Relaxed crystal structures

MgNb2O6 (P-31m), relaxed in r2SCAN:
{"group": "P-31m", "cell": {"a": 5.186, "c": 4.496}, "sites": [["Mg", "1a", 0, 0, 0], ["Nb", "2d", "1/3", "2/3", 0.5], ["O", "6k", 0.3499, 0, 0.2665]]}

MgAs2O6 (C2/c), relaxed in PBEsol:
{"group": "C2/c", "cell": {"a": 10.164, "b": 9.016, "c": 5.339, "beta": 108.03}, "sites": [["Mg", "4e", 0, 0.8969, 0.25], ["As", "8f", 0.283, 0.095, 0.2458], ["O", "8f", 0.1122, 0.071, 0.1443], ["O", "8f", 0.3444, 0.2651, 0.286], ["O", "8f", 0.3618, -0.0009, 0.0427]]}
